Relaxed point defects in MoGe (P213)

Each is one defect in a periodic cell, named by the atoms that it adds and removes. Nearby atoms may have rearranged, and its site needn't be the most stable one. Unless it was free, the lattice is the bulk crystal's, which may come from another functional.

One Mo vacancy (Ge32Mo31), relaxed in r2SCAN:
63
Lattice="9.9416 0 0 0 9.9416 0 0 0 9.9416" pbc="T T T"
Ge 2.98 4.491 0.466
Ge 7.964 4.53 0.458
Mo 0.595 5.522 0.512
Ge 7.973 9.505 0.508
Ge 2.82 9.579 0.519
Mo 5.522 0.512 0.595
Mo 5.554 5.512 0.552
Mo 4.337 8.054 1.832
Ge 1.882 1.882 1.882
Mo 4.348 3.041 1.941
Mo 9.341 3.084 1.946
Ge 6.954 2.03 1.967
Ge 1.967 6.954 2.03
Ge 6.924 7.011 1.992
Mo 9.348 7.994 1.962
Ge 9.579 0.519 2.82
Ge 9.497 5.451 2.941
Ge 4.491 0.466 2.98
Mo 1.941 4.348 3.041
Ge 4.478 5.467 2.966
Mo 6.905 4.439 3.052
Mo 1.946 9.341 3.084
Mo 6.943 9.446 3.059
Mo 8.054 1.832 4.337
Mo 3.041 1.941 4.348
Mo 3.052 6.905 4.439
Mo 8.031 6.852 4.368
Ge 0.466 2.98 4.491
Ge 5.467 2.966 4.478
Ge 5.469 7.95 4.457
Ge 0.458 7.964 4.53
Mo 0.512 0.595 5.522
Ge 2.966 4.478 5.467
Ge 7.95 4.457 5.469
Mo 5.535 5.535 5.535
Mo 0.552 5.554 5.512
Ge 7.938 9.435 5.475
Ge 2.941 9.497 5.451
Mo 5.512 0.552 5.554
Ge 7.011 1.992 6.924
Mo 4.439 3.052 6.905
Mo 9.446 3.059 6.943
Mo 4.368 8.031 6.852
Mo 9.383 8.038 6.943
Ge 2.03 1.967 6.954
Ge 1.992 6.924 7.011
Ge 6.971 6.971 6.971
Ge 4.457 5.469 7.95
Ge 9.435 5.475 7.938
Ge 4.53 0.458 7.964
Ge 9.505 0.508 7.973
Mo 6.852 4.368 8.031
Mo 1.962 9.348 7.994
Mo 6.943 9.383 8.038
Mo 1.832 4.337 8.054
Mo 3.084 1.946 9.341
Mo 7.994 1.962 9.348
Mo 3.059 6.943 9.446
Mo 8.038 6.943 9.383
Ge 5.475 7.938 9.435
Ge 5.451 2.941 9.497
Ge 0.508 7.973 9.505
Ge 0.519 2.82 9.579
